Relaxed surfaces of SiMgCu2Te4 (I-42m)

Miller indices refer to the conventional cell with roughly a = 6.1 Å, c = 11.6 Å. A slab's termination, or an adsorbate's site, needn't be the most stable one. Unless it was free, the lattice is the bulk crystal's, which may come from another functional.

A (001) slab (6 Cu, 3 Mg, 3 Si and 12 Te atoms), relaxed in r2SCAN:
24
Lattice="6.1354 0 0 0 6.1354 0 0 0 32.0337" pbc="T T F"
Cu 0 3.068 8.436
Te 4.587 1.223 8.503
Te 1.548 4.912 8.503
Si 0 0 10.128
Mg 3.068 3.068 10.054
Te 1.413 1.444 11.689
Te 4.722 4.691 11.689
Cu 3.068 0 13.043
Cu 0 3.068 13.09
Te 4.484 1.64 14.448
Te 1.651 4.495 14.448
Mg 0 0 16.017
Si 3.068 3.068 16.017
Te 1.651 1.64 17.586
Te 4.484 4.495 17.586
Cu 0 3.068 18.944
Cu 3.068 0 18.991
Te 4.722 1.444 20.345
Te 1.413 4.691 20.345
Si 0 0 21.906
Mg 3.068 3.068 21.98
Te 1.548 1.223 23.531
Te 4.587 4.912 23.531
Cu 0 3.068 23.598

A (001) slab (6 Cu, 3 Mg, 3 Si and 12 Te atoms), relaxed in r2SCAN with the first 12 atoms held:
24
Lattice="6.1354 0 0 0 6.1354 0 0 0 30.6521" pbc="T T F"
Te 1.646 1.646 11.683
Te 4.489 4.489 11.683
Cu 3.068 0 13.065
Cu 0 3.068 13.065
Te 4.714 1.422 14.446
Te 1.422 4.714 14.446
Si 0 0 16.017
Mg 3.068 3.068 16.017
Te 1.422 1.422 17.587
Te 4.714 4.714 17.587
Cu 3.068 0 18.969
Cu 0 3.068 18.969
Cu 3.068 0 7.457
Cu 0 3.068 7.457
Te 4.605 1.531 8.403
Te 1.531 4.605 8.403
Si 3.068 3.068 10.06
Mg 0 0 10.184
Te 4.49 1.646 20.325
Te 1.646 4.49 20.325
Si 3.068 3.068 21.949
Mg 0 0 21.985
Te 1.678 1.678 23.482
Te 4.457 4.457 23.482

A (101) slab (12 Cu, 6 Mg, 6 Si and 24 Te atoms), relaxed in r2SCAN with the first 22 atoms held:
48
Lattice="7.3271 0 0 -2.1895 11.1436 0 0 0 30.6534" pbc="T T F"
Te 0.075 5.156 11.868
Te 2.644 10.728 11.868
Mg 4.758 4.562 12.604
Mg 0 10.134 12.604
Te 0.924 1.387 13.341
Te 3.493 6.959 13.341
Cu 5.853 0.68 13.966
Cu 1.095 6.251 13.966
Te 4.646 2.802 14.789
Te -0.113 8.373 14.789
Si 2.189 2.369 15.327
Si 4.758 7.94 15.327
Te 0.924 4.518 15.864
Te 3.493 10.089 15.864
Cu 5.853 4.058 16.688
Cu 1.095 9.629 16.688
Te 2.265 0.769 17.312
Te 4.834 6.34 17.312
Mg 6.948 0.175 18.049
Mg 2.189 5.747 18.049
Te 5.682 2.571 18.786
Te 0.924 8.143 18.786
Te 3.548 0.453 7.829
Te -1.041 5.743 7.762
Te -0.167 1.808 9.131
Cu 4.305 5.133 9.097
Cu -0.793 10.991 9.121
Te 2.513 7.007 9.158
Mg 1.479 9.47 9.452
Si 4.827 1.292 9.849
Si 0.038 6.587 9.766
Te -1.241 8.861 10.43
Te 3.435 3.308 10.535
Cu 3.517 8.368 11.141
Cu 0.958 2.828 11.178
Cu 3.334 1.762 19.463
Cu 5.836 7.273 19.533
Te 1.977 3.985 20.222
Te 4.732 9.529 20.177
Si 2.259 9.317 20.799
Si -0.503 3.369 20.907
Mg 0.66 6.594 21.181
Cu 0.791 0.132 21.534
Te 3.286 0.265 21.519
Te 5.578 5.538 21.529
Cu 3.077 5.737 21.65
Te 6.938 1.929 22.838
Te 2.345 7.836 22.871

A (103) slab (8 Cu, 4 Mg, 4 Si and 16 Te atoms), relaxed in r2SCAN with the first 12 atoms held:
32
Lattice="6.1354 0 0 -3.0677 10.9344 0 0 0 27.2985" pbc="T T F"
Mg 3.068 3.795 11.301
Te 1.422 6.029 11.734
Cu 3.068 7.971 12.13
Te 1.646 10.103 12.404
Si 0 1.213 12.958
Te 4.714 3.258 13.512
Cu 0 5.389 13.786
Te -1.646 7.332 14.181
Mg 0 9.565 14.615
Te 1.422 0.865 15.048
Cu 3.068 2.807 15.443
Te 1.646 4.939 15.717
Te 1.214 6.888 7.565
Te 4.091 0.373 7.97
Cu 2.985 5.381 8.247
Mg 2.342 9.131 8.87
Te 4.869 4.133 9.124
Cu -0.442 1.583 9.356
Si -0.077 6.348 9.674
Te -1.39 8.468 10.243
Cu 0.243 10.566 10.287
Te 1.497 1.479 10.906
Si 3.095 6.957 16.293
Te 1.694 9.048 16.786
Cu 0.109 0.187 17.172
Te 4.54 2.143 17.464
Mg -0.031 4.521 17.966
Cu -0.387 8.74 18.118
Te -1.773 6.652 18.449
Si 2.566 1.919 18.956
Te -1.521 10.658 19.269
Te 1.622 3.799 20.118

A (102) slab (10 Cu, 5 Mg, 5 Si and 20 Te atoms), relaxed in r2SCAN:
40
Lattice="6.1354 0 0 0 17.0303 0 0 0 23.1207" pbc="T T F"
Te 4.354 6.486 6.866
Te 4.794 10.569 7.103
Te 4.701 14.713 7.211
Te 4.486 1.872 7.325
Cu 5.68 8.33 7.886
Mg 5.554 4.386 8.036
Si 5.78 12.656 7.97
Cu 5.808 16.843 7.977
Cu 3.446 6.144 9.216
Te 1.767 16.738 9.327
Si 3.115 1.873 9.414
Te 1.537 8.021 9.427
Mg 3.164 10.267 9.391
Cu 3.306 14.651 9.393
Te 1.826 4.062 9.506
Te 1.573 12.68 9.516
Cu 0.138 3.99 11.436
Te 4.804 6.111 11.43
Te 4.6 1.985 11.513
Si 0.163 8.189 11.56
Te 4.6 14.392 11.608
Mg 0.066 16.704 11.56
Te 4.804 10.267 11.691
Cu 0.138 12.387 11.684
Te 1.573 3.698 13.605
Te 1.826 12.316 13.615
Cu 3.306 1.726 13.727
Mg 3.164 6.11 13.73
Te 1.537 8.357 13.694
Si 3.115 14.505 13.707
Te 1.767 16.67 13.793
Cu 3.446 10.234 13.904
Mg 5.554 11.992 15.084
Cu 5.808 16.565 15.144
Si 5.78 3.721 15.151
Cu 5.68 8.048 15.235
Te 4.486 14.505 15.796
Te 4.701 1.664 15.91
Te 4.794 5.808 16.018
Te 4.354 9.891 16.254
